Relaxed structures: P-3m1 SrZn2P2(0001) on P-6m2 InSe(0001)

1 cell of SrZn2P2(0001) on 1 of InSe(0001), with [1-210] along [11-20]; the film is strained by −1.0% and −1.0% in the plane and +0.7% along its normal. The learned potential PET-MAD placed the film on the substrate, for up to three pairs of terminations. DFT then relaxed up to 6 Å on each side of the interface, with the rest of the substrate held and the rest of the film rigid, and the same atoms of each slab alone.

The interface (8 In, 8 P, 8 Se, 4 Sr and 8 Zn atoms), relaxed in r2SCAN+rVV10:
36
Lattice="4.026 0 0 -2.013 3.4866 0 0 0 76.8" pbc="T T F"
Se 0.005 0.007 8.586
In 0.005 2.331 9.857
In 0 2.324 12.647
Se 0 0 13.915
Se 2.013 1.162 17.036
In 0 0 18.304
In 0 0 21.092
Se 2.013 1.162 22.36
Se 0 0 25.482
In 0 2.324 26.75
In 0 2.324 29.538
Se 0 0 30.805
Se 2.013 1.162 33.927
In 0 0 35.187
In 2.017 3.476 37.977
Se 2.017 1.151 39.239
Zn 2.019 1.131 41.973
P 0.007 2.293 42.43
Sr 2.019 3.454 44.456
P 2.02 1.128 46.423
Zn 0.007 2.29 47.091
Zn 2.021 1.127 48.936
P 0.008 2.29 49.611
Sr 2.021 3.452 51.577
P 2.021 1.127 53.542
Zn 0.007 2.29 54.218
Zn 2.021 1.127 56.062
P 0.008 2.29 56.738
Sr 2.021 3.452 58.703
P 2.021 1.127 60.669
Zn 0.007 2.29 61.344
Zn 2.021 1.127 63.189
P 0.007 2.289 63.859
Sr 2.019 3.451 65.807
P 2.019 1.125 67.886
Zn 0.006 2.289 68.244

The strained slab of P-3m1 SrZn2P2(0001) alone (8 P, 4 Sr and 8 Zn atoms), relaxed in r2SCAN+rVV10:
20
Lattice="4.026 0 0 -2.013 3.4866 0 0 0 40.32" pbc="T T F"
Zn 2.022 1.119 7.048
P 0.01 2.281 7.401
Sr 2.022 3.444 9.477
P 2.022 1.119 11.439
Zn 0.01 2.281 12.111
Zn 2.023 1.119 13.956
P 0.01 2.282 14.632
Sr 2.023 3.444 16.597
P 2.023 1.119 18.562
Zn 0.01 2.281 19.238
Zn 2.023 1.119 21.083
P 0.01 2.282 21.758
Sr 2.023 3.444 23.723
P 2.023 1.119 25.689
Zn 0.01 2.281 26.364
Zn 2.023 1.119 28.209
P 0.01 2.281 28.88
Sr 2.021 3.443 30.827
P 2.021 1.117 32.906
Zn 0.008 2.28 33.264
